Relaxed structures from a DFT study of these cases:
- bulk tetragonal (P4mm) BaTiO3; stress-free
- bulk rock-salt TiC; stress-free
- a shorted capacitor of tetragonal (P4mm) BaTiO3 (001) between TiC(001) electrodes; 16 cation planes thick, ending in TiO2 below and BaO above, rock-salt TiC strained to fit the film, abrupt single-domain model

They can include metastable forms, forms that only their symmetry keeps from distorting, and reference structures, such as a clean host or a free molecule. Many lattices were held, and may come from another functional. Learned potentials proposed many of the starting structures, and made any amorphous part.

A periodic stack of film and electrode (8 Ba, 10 C, 24 O and 18 Ti atoms), relaxed in r2SCAN+rVV10 with its third lattice vector free:
60
Lattice="3.9652 0 0 0 3.9652 0 0 1.9826 44.5875" pbc="T T T"
Ba 0 0 0
O 0 1.983 1.963
O 1.983 3.965 1.962
Ti 1.983 1.983 2.086
O 1.983 1.983 3.943
Ba 0 3.965 4.046
O 0 1.983 6.008
O 1.983 3.965 6.008
Ti 1.983 1.983 6.129
O 1.983 1.983 7.983
Ba 0 3.965 8.086
O 0 1.983 10.052
O 1.983 3.965 10.052
Ti 1.983 1.983 10.174
O 1.983 1.983 12.027
Ba 0 3.965 12.13
O 0 1.983 14.096
O 1.983 3.965 14.095
Ti 1.983 1.983 14.218
O 1.983 1.983 16.071
Ba 0 3.965 16.174
O 0 1.983 18.139
O 1.983 3.965 18.139
Ti 1.983 1.983 18.261
O 1.983 1.983 20.114
Ba 0 3.965 20.218
O 0 1.983 22.189
O 1.983 3.965 22.189
Ti 1.983 1.983 22.311
O 1.983 1.983 24.159
Ba 0 3.965 24.264
O 0 1.983 26.265
O 1.983 3.965 26.265
Ti 1.983 1.983 26.385
O 1.983 1.983 28.199
Ba 0 3.965 28.298
C 0 1.983 31.148
C 1.983 3.965 31.177
Ti 1.983 1.983 31.302
Ti 0 3.965 31.459
C 1.983 1.983 33.513
C 0 3.965 33.542
Ti 0 1.983 33.63
Ti 1.983 3.965 33.622
C 0 1.983 35.78
C 1.983 3.965 35.829
Ti 1.983 1.983 35.859
Ti 0 3.965 35.865
Ti 0 1.983 38.13
C 1.983 1.983 38.073
C 0 3.965 38.079
Ti 1.983 3.965 38.091
C 0 1.983 40.246
Ti 1.983 1.983 40.421
Ti 0 3.965 40.415
C 1.983 3.965 40.448
O 1.983 1.983 42.491
O 0 3.965 42.494
Ti 1.983 3.965 42.636
O 1.983 3.965 44.509

A periodic stack of film and electrode (8 Ba, 10 C, 24 O and 18 Ti atoms), relaxed in r2SCAN+rVV10 with its third lattice vector free:
60
Lattice="3.9652 0 0 0 3.9652 0 0 1.9826 44.7773" pbc="T T T"
Ba 0 3.965 0.132
O 0 1.983 1.999
O 1.983 3.965 1.999
Ti 1.983 1.983 2.138
O 1.983 1.983 3.97
Ba 0 3.965 4.124
O 0 1.983 6.068
O 1.983 3.965 6.067
Ti 1.983 1.983 6.218
O 1.983 1.983 8.05
Ba 0 3.965 8.18
O 0 1.983 10.133
O 1.983 3.965 10.132
Ti 1.983 1.983 10.277
O 1.983 1.983 12.112
Ba 0 3.965 12.238
O 0 1.983 14.195
O 1.983 3.965 14.195
Ti 1.983 1.983 14.336
O 1.983 1.983 16.174
Ba 0 3.965 16.297
O 0 1.983 18.256
O 1.983 3.965 18.256
Ti 1.983 1.983 18.394
O 1.983 1.983 20.236
Ba 0 3.965 20.354
O 0 1.983 22.311
O 1.983 3.965 22.311
Ti 1.983 1.983 22.442
O 1.983 1.983 24.292
Ba 0 3.965 24.401
O 0 1.983 26.361
O 1.983 3.965 26.361
Ti 1.983 1.983 26.47
O 1.983 1.983 28.336
Ba 0 3.965 28.467
O 0 1.983 30.426
Ti 1.983 1.983 30.437
O 1.983 3.965 30.422
Ti 0 1.983 32.542
C 1.983 1.983 32.478
Ti 1.983 3.965 32.571
C 0 3.965 32.711
Ti 1.983 1.983 34.841
Ti 0 3.965 34.813
C 1.983 3.965 34.838
C 0 1.983 34.899
Ti 0 1.983 37.021
C 1.983 1.983 37.142
Ti 1.983 3.965 37.12
C 0 3.965 37.183
Ti 1.983 1.983 39.348
Ti 0 3.965 39.349
C 1.983 3.965 39.298
C 0 1.983 39.617
Ti 0 1.983 41.668
C 1.983 1.983 42.151
C 0 3.965 42.153
Ti 1.983 3.965 42.719
O 1.983 3.965 44.621
